Relaxed structures: Amm2 BaTiO3(100) on F-43m ZnTe(100)

5 cells of BaTiO3(100) on 4 of ZnTe(100), with [031] along [01-1]; the film is strained by −4.0% and −4.2% in the plane and +6.8% along its normal. The learned potential PET-MAD placed the film on the substrate, for up to three pairs of terminations. DFT then relaxed up to 6 Å on each side of the interface, with the rest of the substrate held and the rest of the film rigid, and the same atoms of each slab alone.

The strained slab of Amm2 BaTiO3(100) alone (25 Ba, 75 O and 25 Ti atoms), relaxed in r2SCAN+rVV10:
125
Lattice="0 8.606 0 -8.606 0 0 0 0 32" pbc="T T F"
Ba -2.1 0.029 6.521
Ba -5.543 1.75 6.521
Ba -0.379 3.471 6.521
Ba -3.821 5.192 6.521
Ba -7.264 6.914 6.521
O -8.123 0.889 6.578
O -2.96 2.61 6.578
O -6.402 4.332 6.578
O -1.239 6.053 6.578
O -4.681 7.774 6.578
Ti -8.124 0.889 8.449
Ti -2.961 2.61 8.449
Ti -6.403 4.331 8.449
Ti -1.24 6.053 8.449
Ti -4.682 7.774 8.449
O -6.402 0.03 8.566
O -3.821 0.89 8.57
O -1.238 1.751 8.566
O -7.263 2.611 8.57
O -4.681 3.472 8.566
O -2.1 4.332 8.57
O -8.123 5.193 8.566
O -5.542 6.053 8.57
O -2.959 6.915 8.566
O -0.378 7.774 8.57
Ba -2.103 0.026 10.625
Ba -5.545 1.747 10.625
Ba -0.382 3.469 10.625
Ba -3.824 5.19 10.625
Ba -7.266 6.911 10.625
O -8.12 0.892 10.726
O -2.956 2.613 10.726
O -6.399 4.334 10.726
O -1.235 6.055 10.726
O -4.677 7.777 10.726
Ti -8.144 0.874 12.589
Ti -2.981 2.595 12.589
Ti -6.423 4.317 12.589
Ti -1.26 6.038 12.589
Ti -4.702 7.759 12.589
O -6.369 0.059 12.804
O -3.8 0.917 12.807
O -1.205 1.78 12.804
O -7.242 2.638 12.807
O -4.648 3.501 12.804
O -2.079 4.359 12.807
O -8.09 5.223 12.804
O -5.521 6.08 12.807
O -2.926 6.944 12.804
O -0.358 7.802 12.807
Ba -2.1 0.031 14.796
Ba -5.542 1.752 14.796
Ba -0.379 3.473 14.796
Ba -3.821 5.194 14.796
Ba -7.263 6.915 14.796
O -8.112 0.898 15.007
O -2.948 2.619 15.007
O -6.391 4.34 15.007
O -1.227 6.062 15.007
O -4.669 7.783 15.007
Ti -8.144 0.874 16.829
Ti -2.981 2.595 16.829
Ti -6.423 4.317 16.829
Ti -1.26 6.038 16.829
Ti -4.702 7.759 16.829
O -6.369 0.059 17.044
O -3.8 0.917 17.048
O -1.205 1.78 17.044
O -7.242 2.638 17.048
O -4.648 3.501 17.044
O -2.079 4.359 17.048
O -8.09 5.223 17.044
O -5.521 6.08 17.048
O -2.926 6.944 17.044
O -0.358 7.802 17.048
Ba -2.1 0.031 19.036
Ba -5.542 1.752 19.036
Ba -0.379 3.473 19.036
Ba -3.821 5.194 19.036
Ba -7.263 6.915 19.036
O -8.112 0.898 19.247
O -2.948 2.619 19.247
O -6.391 4.34 19.247
O -1.227 6.062 19.247
O -4.669 7.783 19.247
Ti -8.12 0.897 21.108
Ti -2.956 2.618 21.108
Ti -6.398 4.339 21.108
Ti -1.235 6.061 21.108
Ti -4.677 7.782 21.108
O -6.39 0.036 21.244
O -3.808 0.894 21.245
O -1.227 1.757 21.244
O -7.251 2.616 21.245
O -4.669 3.478 21.244
O -2.087 4.337 21.245
O -8.111 5.199 21.244
O -5.529 6.058 21.245
O -2.948 6.921 21.244
O -0.366 7.779 21.245
Ba -2.09 0.033 23.302
Ba -5.532 1.754 23.302
Ba -0.369 3.476 23.302
Ba -3.811 5.197 23.302
Ba -7.253 6.918 23.302
O -8.114 0.895 23.363
O -2.95 2.616 23.363
O -6.392 4.337 23.363
O -1.229 6.059 23.363
O -4.671 7.78 23.363
Ti -8.118 0.897 25.218
Ti -2.955 2.618 25.218
Ti -6.397 4.339 25.218
Ti -1.233 6.061 25.218
Ti -4.676 7.782 25.218
O -6.385 0.032 25.41
O -3.803 0.889 25.409
O -1.221 1.753 25.41
O -7.245 2.61 25.409
O -4.663 3.474 25.41
O -2.082 4.331 25.409
O -8.106 5.195 25.41
O -5.524 6.053 25.409
O -2.942 6.916 25.41
O -0.36 7.774 25.409

The interface (25 Ba, 75 O, 24 Te, 25 Ti and 24 Zn atoms), relaxed in r2SCAN+rVV10:
173
Lattice="0 8.606 0 -8.606 0 0 0 0 50.4" pbc="T T F"
Zn -0.003 0.005 6.685
Te -4.299 1.874 6.729
Te -8.604 2.439 6.733
Zn -4.306 4.308 6.685
Te -8.602 6.177 6.729
Te -4.301 6.742 6.733
Zn -6.45 2.152 8.322
Zn -2.15 2.154 8.324
Zn -6.452 6.457 8.324
Zn -2.147 6.455 8.322
Te -6.468 0.002 9.86
Te -2.138 0 9.859
Te -6.441 4.303 9.859
Te -2.165 4.304 9.86
Zn -4.303 0 11.384
Zn 0 0 11.384
Zn -4.303 4.303 11.384
Zn 0 4.303 11.384
Te -4.303 2.151 12.906
Te 0 2.151 12.906
Te -4.303 6.455 12.906
Te 0 6.455 12.906
Zn -6.455 2.151 14.427
Zn -2.151 2.151 14.427
Zn -6.455 6.455 14.427
Zn -2.151 6.455 14.427
Te -6.455 0 15.948
Te -2.151 0 15.948
Te -6.455 4.303 15.948
Te -2.151 4.303 15.948
Zn -4.303 0 17.47
Zn 0 0 17.47
Zn -4.303 4.303 17.47
Zn 0 4.303 17.47
Te -4.286 2.14 18.98
Te -0.009 2.158 19.004
Te -8.594 6.447 19.004
Te -4.322 6.466 18.981
Zn -2.16 2.062 20.546
Zn -6.429 2.283 20.488
Zn -2.174 6.321 20.483
Zn -6.447 6.538 20.551
Te -6.67 0.187 22.068
Te -2.376 4.194 22.067
Te -6.225 4.409 22.081
Te -1.954 8.418 22.064
Zn -4.314 8.59 22.932
Zn -0.001 4.296 22.951
O -0.021 4.291 24.924
O -4.321 8.586 24.902
O -5.203 2.56 25.01
Ti -4.313 4.328 24.957
O -3.457 6.008 25
Ti -6.131 0.935 25.055
O -7.796 1.72 25.094
O -0.861 6.863 25.095
Ti -2.502 7.706 25.069
O -1.739 0.872 25.187
O -2.627 3.417 25.208
O -6.028 5.167 25.218
O -6.912 7.715 25.184
Ti -0.96 2.544 25.25
Ti -7.686 6.073 25.254
Ba -3.511 1.705 27.031
Ba -6.883 3.439 27.049
Ba -1.764 5.164 27.049
Ba -5.136 6.902 27.028
Ba -0.019 0.002 27.1
O -6.042 0.866 27.117
O -0.858 2.608 27.149
O -2.605 7.732 27.111
O -4.321 4.303 27.152
O -7.793 5.996 27.154
Ti -4.323 4.304 29.038
Ti -6.044 0.861 29.077
Ti -0.888 2.585 29.141
Ti -7.763 6.016 29.141
Ti -2.604 7.745 29.08
O -1.744 0.861 29.178
O -7.767 1.718 29.196
O -5.189 2.58 29.182
O -2.601 3.437 29.193
O -0.02 4.304 29.203
O -6.045 5.166 29.193
O -3.458 6.021 29.18
O -0.88 6.886 29.197
O -6.903 7.744 29.183
O -4.323 8.604 29.184
Ba -3.467 1.718 31.179
Ba -6.91 3.439 31.179
Ba -1.746 5.16 31.179
Ba -5.189 6.881 31.179
Ba -0.025 8.603 31.179
O -6.037 0.864 31.39
O -0.873 2.585 31.39
O -4.316 4.306 31.39
O -7.758 6.028 31.39
O -2.595 7.749 31.39
Ti -6.07 0.84 33.212
Ti -0.906 2.561 33.212
Ti -4.348 4.283 33.212
Ti -7.791 6.004 33.212
Ti -2.627 7.725 33.212
O -4.294 0.025 33.428
O -1.725 0.883 33.431
O -7.736 1.746 33.428
O -5.168 2.604 33.431
O -2.573 3.467 33.428
O -0.004 4.325 33.431
O -6.015 5.188 33.428
O -3.446 6.046 33.431
O -0.852 6.91 33.428
O -6.889 7.768 33.431
Ba -3.467 1.718 35.419
Ba -6.91 3.439 35.419
Ba -1.746 5.16 35.419
Ba -5.189 6.881 35.419
Ba -0.025 8.603 35.419
O -6.037 0.864 35.63
O -0.873 2.585 35.63
O -4.316 4.306 35.63
O -7.758 6.028 35.63
O -2.595 7.749 35.63
Ti -6.07 0.84 37.452
Ti -0.906 2.561 37.452
Ti -4.348 4.283 37.452
Ti -7.791 6.004 37.452
Ti -2.627 7.725 37.452
O -4.294 0.025 37.668
O -1.725 0.883 37.671
O -7.736 1.746 37.668
O -5.168 2.604 37.671
O -2.573 3.467 37.668
O -0.004 4.325 37.671
O -6.015 5.188 37.668
O -3.446 6.046 37.671
O -0.852 6.91 37.668
O -6.889 7.768 37.671
Ba -0.013 0.003 39.668
Ba -3.456 1.724 39.668
Ba -6.898 3.445 39.668
Ba -1.735 5.166 39.668
Ba -5.177 6.888 39.668
O -6.033 0.869 39.754
O -0.87 2.59 39.754
O -4.312 4.311 39.754
O -7.754 6.032 39.754
O -2.591 7.754 39.754
Ti -6.037 0.866 41.74
Ti -0.873 2.587 41.74
Ti -4.315 4.308 41.74
Ti -7.758 6.029 41.74
Ti -2.594 7.75 41.74
O -4.309 0.01 41.786
O -1.729 0.868 41.787
O -7.752 1.731 41.786
O -5.171 2.589 41.787
O -2.588 3.452 41.786
O -0.008 4.31 41.787
O -6.031 5.173 41.786
O -3.45 6.032 41.787
O -0.867 6.894 41.786
O -6.893 7.753 41.787
Ba -0.013 0.002 43.741
Ba -3.455 1.723 43.741
Ba -6.898 3.444 43.741
Ba -1.734 5.165 43.741
Ba -5.177 6.886 43.741
O -6.032 0.869 43.771
O -0.868 2.59 43.771
O -4.311 4.311 43.771
O -7.753 6.032 43.771
O -2.589 7.753 43.771

The strained slab of Amm2 BaTiO3(100) alone (25 Ba, 75 O and 25 Ti atoms), relaxed in r2SCAN+rVV10:
125
Lattice="0 8.606 0 -8.606 0 0 0 0 32" pbc="T T F"
O -1.801 0.844 6.655
O -7.826 1.705 6.656
O -5.244 2.565 6.655
O -2.662 3.426 6.656
O -0.08 4.287 6.655
O -6.104 5.147 6.656
O -3.523 6.008 6.655
O -0.941 6.869 6.656
O -6.965 7.729 6.655
O -4.383 8.59 6.656
Ti -6.026 0.871 6.766
Ti -0.862 2.592 6.766
Ti -4.304 4.313 6.766
Ti -7.747 6.035 6.766
Ti -2.583 7.756 6.766
Ba -3.478 1.72 8.626
Ba -6.92 3.441 8.626
Ba -1.756 5.162 8.626
Ba -5.199 6.884 8.626
Ba -0.035 8.605 8.626
O -6.064 0.858 8.704
O -0.9 2.579 8.704
O -4.343 4.3 8.704
O -7.785 6.021 8.704
O -2.622 7.743 8.704
Ti -6.064 0.858 10.697
Ti -0.9 2.579 10.697
Ti -4.343 4.3 10.696
Ti -7.785 6.021 10.697
Ti -2.622 7.742 10.697
O -1.759 0.86 10.768
O -7.782 1.718 10.768
O -5.201 2.581 10.768
O -2.618 3.44 10.767
O -0.037 4.302 10.768
O -6.061 5.161 10.767
O -3.48 6.023 10.768
O -0.897 6.882 10.768
O -6.922 7.745 10.768
O -4.34 8.603 10.768
Ba -3.486 1.716 12.748
Ba -6.928 3.437 12.748
Ba -1.764 5.158 12.748
Ba -5.207 6.88 12.748
Ba -0.043 8.601 12.748
O -6.055 0.862 12.96
O -0.891 2.583 12.96
O -4.334 4.304 12.96
O -7.776 6.026 12.96
O -2.613 7.747 12.96
Ti -6.088 0.838 14.782
Ti -0.924 2.559 14.782
Ti -4.366 4.281 14.782
Ti -7.809 6.002 14.782
Ti -2.645 7.723 14.782
O -4.312 0.023 14.997
O -1.743 0.881 15.001
O -7.754 1.744 14.997
O -5.186 2.602 15.001
O -2.591 3.465 14.997
O -0.022 4.323 15.001
O -6.033 5.186 14.997
O -3.464 6.044 15.001
O -0.87 6.908 14.997
O -6.907 7.766 15.001
Ba -3.486 1.716 16.989
Ba -6.928 3.437 16.989
Ba -1.764 5.158 16.989
Ba -5.207 6.88 16.989
Ba -0.043 8.601 16.989
O -6.055 0.862 17.2
O -0.891 2.583 17.2
O -4.334 4.304 17.2
O -7.776 6.026 17.2
O -2.613 7.747 17.2
Ti -6.088 0.838 19.022
Ti -0.924 2.559 19.022
Ti -4.366 4.281 19.022
Ti -7.809 6.002 19.022
Ti -2.645 7.723 19.022
O -4.312 0.023 19.238
O -1.743 0.881 19.241
O -7.754 1.744 19.238
O -5.186 2.602 19.241
O -2.591 3.465 19.238
O -0.022 4.323 19.241
O -6.033 5.186 19.238
O -3.464 6.044 19.241
O -0.87 6.908 19.238
O -6.907 7.766 19.241
Ba -0.032 0.001 21.237
Ba -3.474 1.722 21.237
Ba -6.916 3.443 21.237
Ba -1.753 5.165 21.237
Ba -5.195 6.886 21.237
O -6.051 0.867 21.324
O -0.888 2.588 21.324
O -4.33 4.309 21.324
O -7.772 6.031 21.324
O -2.609 7.752 21.324
Ti -6.054 0.864 23.31
Ti -0.891 2.585 23.31
Ti -4.333 4.306 23.31
Ti -7.776 6.027 23.31
Ti -2.612 7.749 23.31
O -4.327 0.008 23.356
O -1.747 0.866 23.356
O -7.77 1.729 23.356
O -5.189 2.587 23.356
O -2.606 3.45 23.356
O -0.026 4.309 23.356
O -6.049 5.171 23.356
O -3.468 6.03 23.356
O -0.885 6.893 23.356
O -6.91 7.751 23.356
Ba -0.031 0 25.31
O -6.05 0.867 25.34
Ba -3.473 1.721 25.31
O -0.886 2.588 25.34
Ba -6.916 3.442 25.31
O -4.329 4.309 25.34
Ba -1.752 5.163 25.31
O -7.771 6.03 25.34
Ba -5.195 6.884 25.31
O -2.607 7.752 25.34

The interface (25 Ba, 75 O, 24 Te, 25 Ti and 24 Zn atoms), relaxed in r2SCAN+rVV10:
173
Lattice="0 8.606 0 -8.606 0 0 0 0 53.76" pbc="T T F"
Te -4.298 2.135 6.788
Te -8.601 6.438 6.788
Zn -5.872 2.158 8.714
Zn -2.727 2.161 8.72
Zn -7.03 6.464 8.72
Zn -1.569 6.461 8.714
Te -6.455 0.009 10.11
Te -2.15 0.004 10.108
Te -6.453 4.307 10.108
Te -2.152 4.312 10.11
Zn 0 0.021 11.649
Zn -8.605 4.281 11.646
Zn -4.303 4.324 11.649
Zn -4.302 8.584 11.646
Te -4.303 2.151 13.16
Te 0 2.151 13.16
Te -4.303 6.455 13.16
Te 0 6.455 13.16
Zn -6.455 2.151 14.682
Zn -2.151 2.151 14.682
Zn -6.455 6.455 14.682
Zn -2.151 6.455 14.682
Te -6.455 0 16.203
Te -2.151 0 16.203
Te -6.455 4.303 16.203
Te -2.151 4.303 16.203
Zn -4.303 0 17.724
Zn 0 0 17.724
Zn -4.303 4.303 17.724
Zn 0 4.303 17.724
Te -4.303 2.151 19.246
Te 0 2.151 19.246
Te -4.303 6.455 19.246
Te 0 6.455 19.246
Zn -6.434 2.171 20.762
Zn -2.174 2.156 20.767
Zn -6.475 6.435 20.761
Zn -2.129 6.451 20.768
Te -6.455 -0.001 22.254
Te -2.151 0 22.307
Te -6.456 4.304 22.318
Te -2.152 4.303 22.326
Zn -8.592 0.561 23.678
Zn -0.013 3.663 23.711
Zn -4.293 4.944 23.711
Zn -4.317 8.045 23.678
Te -8.358 2.086 25.638
Te -4.54 6.521 25.638
O -2.132 0.005 28.336
O -2.994 2.587 28.338
O -6.435 4.308 28.341
O -1.27 6.028 28.338
O -8.152 0.858 28.413
O -5.576 1.724 28.358
Ti -1.3 1.73 28.405
O -0.407 3.461 28.407
O -3.857 5.154 28.407
O -7.293 6.892 28.359
Ti -2.978 6.879 28.407
O -4.717 7.756 28.413
Ti -6.442 0.001 28.492
Ti -4.734 3.438 28.485
Ti -8.151 5.172 28.484
Ba -3.848 0.855 30.318
Ba -7.313 2.584 30.331
Ba -2.135 4.305 30.318
Ba -5.565 6.028 30.331
Ba -0.422 7.757 30.318
O -6.438 0.003 30.422
O -1.291 1.723 30.406
O -4.725 3.431 30.408
O -8.151 5.181 30.408
O -2.978 6.889 30.406
Ti -6.438 0.003 32.399
Ti -1.278 1.725 32.36
Ti -4.717 3.442 32.401
Ti -8.158 5.17 32.4
Ti -2.991 6.887 32.36
O -2.136 0.004 32.465
O -8.161 0.864 32.464
O -5.578 1.724 32.475
O -2.998 2.586 32.468
O -0.414 3.446 32.461
O -6.439 4.306 32.469
O -3.858 5.167 32.461
O -1.274 6.026 32.468
O -7.3 6.889 32.475
O -4.716 7.748 32.464
Ba -3.861 0.861 34.452
Ba -7.303 2.582 34.452
Ba -2.14 4.303 34.452
Ba -5.582 6.025 34.452
Ba -0.419 7.746 34.452
O -6.43 0.007 34.663
O -1.267 1.728 34.663
O -4.709 3.45 34.663
O -8.152 5.171 34.663
O -2.988 6.892 34.663
Ti -1.299 1.705 36.485
Ti -4.742 3.426 36.485
Ti -8.184 5.147 36.485
Ti -3.021 6.868 36.485
Ti -6.463 8.589 36.485
O -2.119 0.026 36.704
O -8.13 0.889 36.7
O -5.561 1.747 36.704
O -2.966 2.61 36.7
O -0.397 3.468 36.704
O -6.409 4.332 36.7
O -3.84 5.189 36.704
O -1.245 6.053 36.7
O -7.282 6.911 36.704
O -4.688 7.774 36.7
Ba -3.861 0.861 38.692
Ba -7.303 2.582 38.692
Ba -2.14 4.303 38.692
Ba -5.582 6.025 38.692
Ba -0.419 7.746 38.692
O -6.43 0.007 38.903
O -1.267 1.728 38.903
O -4.709 3.45 38.903
O -8.152 5.171 38.903
O -2.988 6.892 38.903
Ti -1.299 1.705 40.725
Ti -4.742 3.426 40.725
Ti -8.184 5.147 40.725
Ti -3.021 6.868 40.725
Ti -6.463 8.589 40.725
O -2.119 0.026 40.944
O -8.13 0.889 40.941
O -5.561 1.747 40.944
O -2.966 2.61 40.941
O -0.397 3.468 40.944
O -6.409 4.332 40.941
O -3.84 5.189 40.944
O -1.245 6.053 40.941
O -7.282 6.911 40.944
O -4.688 7.774 40.941
Ba -3.849 0.867 42.94
Ba -7.292 2.588 42.94
Ba -2.128 4.31 42.94
Ba -5.571 6.031 42.94
Ba -0.407 7.752 42.94
O -6.426 0.012 43.027
O -1.263 1.733 43.027
O -4.705 3.454 43.027
O -8.148 5.176 43.027
O -2.984 6.897 43.027
Ti -6.43 0.009 45.013
Ti -1.266 1.73 45.013
Ti -4.709 3.451 45.013
Ti -8.151 5.173 45.013
Ti -2.987 6.894 45.013
O -2.122 0.011 45.059
O -8.145 0.874 45.059
O -5.565 1.732 45.059
O -2.982 2.595 45.059
O -0.401 3.454 45.059
O -6.424 4.316 45.059
O -3.844 5.175 45.059
O -1.261 6.037 45.059
O -7.286 6.896 45.059
O -4.703 7.759 45.059
O -6.425 0.012 47.044
Ba -3.849 0.866 47.013
O -1.262 1.733 47.044
Ba -7.291 2.587 47.013
O -4.704 3.454 47.044
Ba -2.128 4.308 47.013
O -8.146 5.176 47.044
Ba -5.57 6.029 47.013
O -2.983 6.897 47.044
Ba -0.406 7.751 47.013
